Relaxed surfaces of YThSi2 (Cmcm)

Miller indices refer to the conventional cell with roughly a = 4.3 Å, b = 13.5 Å, c = 6.4 Å. A slab's termination, or an adsorbate's site, needn't be the most stable one. Unless it was free, the lattice is the bulk crystal's, which may come from another functional.

A (021) slab (12 Si, 6 Th and 6 Y atoms), relaxed in r2SCAN:
24
Lattice="4.298 0 0 -2.149 9.2485 0 0 0 28.0619" pbc="T T F"
Y 2.149 8.498 7.82
Si 0 6.505 8.176
Th 0 3.395 8.672
Si 2.149 1.159 8.77
Si 0 8.125 9.984
Th 2.149 5.963 10.349
Si 2.149 2.847 10.608
Y 0 0.629 10.985
Y 0 3.744 12.414
Si 2.149 1.541 12.818
Th 0 7.673 13.111
Si 2.149 5.506 13.44
Si 2.149 3.235 14.622
Th 0 1.068 14.951
Si 2.149 7.201 15.244
Y 0 4.997 15.648
Y 0 8.112 17.077
Si 2.149 5.894 17.454
Th 2.149 2.778 17.713
Si 0 0.616 18.078
Si 2.149 7.582 19.292
Th 0 5.346 19.39
Si 0 2.236 19.886
Y 2.149 0.244 20.242

A (112) slab (20 Si, 10 Th and 10 Y atoms), relaxed in r2SCAN:
40
Lattice="7.0521 0 0 -2.6195 10.3658 0 0 0 26.7944" pbc="T T F"
Si 6.517 0.343 7.872
Th 4.25 2.147 8.044
Si 0.458 6.15 8.323
Y -1.906 8.021 8.258
Si 5.319 4.994 8.429
Y 0.559 3.161 8.493
Si 1.793 0.418 8.777
Th 1.586 8.877 9.04
Th 2.872 5.432 10.248
Si 5.255 3.52 10.415
Y 6.418 0.836 10.781
Si -0.793 9.273 10.829
Si 3.911 8.232 10.9
Y -0.674 6.33 11.039
Th 2.894 1.695 11.438
Si 0.538 3.644 11.39
Th 1.541 8.651 12.832
Si 3.909 6.714 12.856
Si 0.528 2.129 13.343
Y 5.117 4.053 13.283
Si 5.214 1.105 13.451
Y -1.994 9.546 13.512
Si -0.787 6.885 13.939
Th 1.581 4.948 13.963
Th 2.848 1.538 15.357
Si 2.584 9.955 15.405
Y 3.797 7.269 15.756
Si -0.788 5.367 15.894
Y 6.377 2.397 16.013
Si 3.916 4.326 15.965
Si -2.132 10.079 16.379
Th 0.251 8.167 16.546
Th 1.537 4.722 17.755
Si 3.949 2.815 18.017
Y 5.184 0.072 18.301
Si 4.856 8.605 18.366
Y 5.029 5.578 18.536
Si 2.665 7.449 18.472
Th 1.493 1.086 18.751
Si 6.278 2.89 18.922

A (010) slab (8 Si, 4 Th and 4 Y atoms), relaxed in r2SCAN:
16
Lattice="4.298 0 0 0 6.3578 0 0 0 27.746" pbc="T T F"
Y 0 1.589 7.777
Si 2.149 3.512 8.436
Si 2.149 6.025 8.436
Th 0 4.768 10.138
Th 2.149 1.589 10.879
Si 0 0.337 12.646
Si 0 2.841 12.646
Y 2.149 4.768 13.236
Y 2.149 1.589 14.51
Si 0 3.516 15.1
Si 0 6.02 15.1
Th 2.149 4.768 16.867
Th 0 1.589 17.608
Si 2.149 0.333 19.31
Si 2.149 2.846 19.31
Y 0 4.768 19.969

A (131) slab (16 Si, 8 Th and 8 Y atoms), relaxed in r2SCAN:
32
Lattice="7.6743 0 0 3.6106 8.5814 0 0 0 25.2072" pbc="T T F"
Si 6.334 4.467 7.897
Si 3.58 7.452 8.027
Y 8.439 6.522 8.129
Th 2.17 0.914 8.397
Th 6.177 1.488 8.733
Y 3.513 4.448 8.709
Si 8.389 3.622 8.788
Si 5.662 6.584 9.025
Si 3.872 2.231 10.554
Si 8.933 5.285 10.733
Y 6.122 4.387 10.923
Th 3.497 7.361 11.044
Th 7.333 7.876 11.371
Y 1.074 2.254 11.489
Si 5.931 1.378 11.692
Si 3.293 4.394 11.793
Si 1.521 0.038 13.415
Si 6.557 3.054 13.516
Y 3.74 2.179 13.718
Th 8.766 5.137 13.836
Th 4.928 5.652 14.163
Y 6.366 0.046 14.284
Si 7.166 7.728 14.474
Si 0.943 2.201 14.653
Si 2.763 6.43 16.182
Si 4.099 0.811 16.419
Th 6.311 2.945 16.475
Y 4.912 8.566 16.498
Th 2.644 3.518 16.81
Y 7.66 6.492 17.078
Si 4.844 5.562 17.181
Si 9.765 8.547 17.31

A (021) slab (8 Si, 4 Th and 4 Y atoms), relaxed in RPBE:
16
Lattice="4.3121 0 0 -2.156 9.3045 0 0 0 23.4856" pbc="T T F"
Y 2.156 8.558 7.829
Si 0 6.533 8.166
Th 0 3.411 8.667
Si 2.156 1.168 8.762
Si 0 8.157 10.004
Th 2.156 5.981 10.361
Si 2.156 2.865 10.623
Y 0 0.641 11.023
Y 0 3.754 12.463
Si 2.156 1.53 12.862
Th 0 7.719 13.124
Si 2.156 5.543 13.482
Si 2.156 3.227 14.723
Th 0 0.984 14.819
Si 2.156 7.167 15.319
Y 0 5.141 15.656

A (021) slab with N added as an adsorbate (1 N, 16 Si, 8 Th and 8 Y atoms), relaxed in RPBE with the first 16 atoms held:
33
Lattice="8.6241 0 0 -2.156 9.3045 0 0 0 23.4856" pbc="T T F"
Y 2.156 8.558 6.579
Y 6.468 8.558 6.579
Si 0 6.533 6.916
Si 4.312 6.533 6.916
Th 0 3.411 7.417
Th 4.312 3.411 7.417
Si 2.156 1.168 7.512
Si 6.468 1.168 7.512
Si 0 8.157 8.754
Si 4.312 8.157 8.754
Th 2.156 5.981 9.111
Th 6.468 5.981 9.111
Si 2.156 2.865 9.373
Si 6.468 2.865 9.373
Y 0 0.641 9.773
Y 4.312 0.641 9.773
Y 0.009 3.752 11.183
Y 4.304 3.756 11.188
Si 6.468 1.639 11.492
Si 2.155 1.512 11.671
Th 0.007 7.707 11.905
Th 4.306 7.777 12.042
Si 2.15 5.525 12.231
Si 6.472 5.548 12.21
Si 2.157 3.254 13.408
Si 6.471 3.356 13.358
N 6.468 0.181 13.747
Th -0.123 0.971 13.678
Th 4.437 0.979 13.677
Si 2.102 7.035 14.124
Si 6.527 7.039 14.12
Y 0.008 5.048 14.418
Y 4.305 5.073 14.416

A (021) slab with N added as an adsorbate (1 N, 16 Si, 8 Th and 8 Y atoms), relaxed in RPBE with the first 16 atoms held:
33
Lattice="8.6241 0 0 -2.156 9.3045 0 0 0 23.4856" pbc="T T F"
Y 2.156 8.558 6.579
Y 6.468 8.558 6.579
Si 0 6.533 6.916
Si 4.312 6.533 6.916
Th 0 3.411 7.417
Th 4.312 3.411 7.417
Si 2.156 1.168 7.512
Si 6.468 1.168 7.512
Si 0 8.157 8.754
Si 4.312 8.157 8.754
Th 2.156 5.981 9.111
Th 6.468 5.981 9.111
Si 2.156 2.865 9.373
Si 6.468 2.865 9.373
Y 0 0.641 9.773
Y 4.312 0.641 9.773
Y 4.289 3.749 11.197
Y 0.023 3.758 11.194
Si 2.172 1.565 11.618
Si 6.454 1.572 11.628
Th -0.086 7.738 11.924
Th 4.405 7.746 11.921
Si 6.462 5.427 12.206
Si 2.161 5.594 12.238
N 6.467 8.432 12.978
Si 2.187 3.295 13.438
Si 6.442 3.319 13.515
Th 4.315 1.034 13.577
Th 0.003 1.202 13.7
Si 6.469 6.969 14.124
Si 2.165 7.246 14.077
Y 4.255 5.144 14.407
Y 0.063 5.156 14.39

A (021) slab with N added as an adsorbate (1 N, 16 Si, 8 Th and 8 Y atoms), relaxed in RPBE with the first 16 atoms held:
33
Lattice="8.6241 0 0 -2.156 9.3045 0 0 0 23.4856" pbc="T T F"
Y 2.156 8.558 6.579
Y 6.468 8.558 6.579
Si 0 6.533 6.916
Si 4.312 6.533 6.916
Th 0 3.411 7.417
Th 4.312 3.411 7.417
Si 2.156 1.168 7.512
Si 6.468 1.168 7.512
Si 0 8.157 8.754
Si 4.312 8.157 8.754
Th 2.156 5.981 9.111
Th 6.468 5.981 9.111
Si 2.156 2.865 9.373
Si 6.468 2.865 9.373
Y 0 0.641 9.773
Y 4.312 0.641 9.773
Y 0.033 3.744 11.267
Y 4.28 3.749 11.272
Si 2.158 1.557 11.53
Si 6.466 1.566 11.7
Th -0.013 7.722 11.815
Th 4.325 7.753 11.865
Si 2.158 5.64 12.162
Si 6.466 5.553 12.214
Si 6.47 3.25 13.532
Th 0.193 1.035 13.75
Th 4.123 1.039 13.749
Si 2.158 3.338 13.722
Si 2.151 7.214 14.007
Si 6.471 7.185 14.032
Y 0.019 5.206 14.416
Y 4.295 5.205 14.417
N 2.156 1.67 14.609
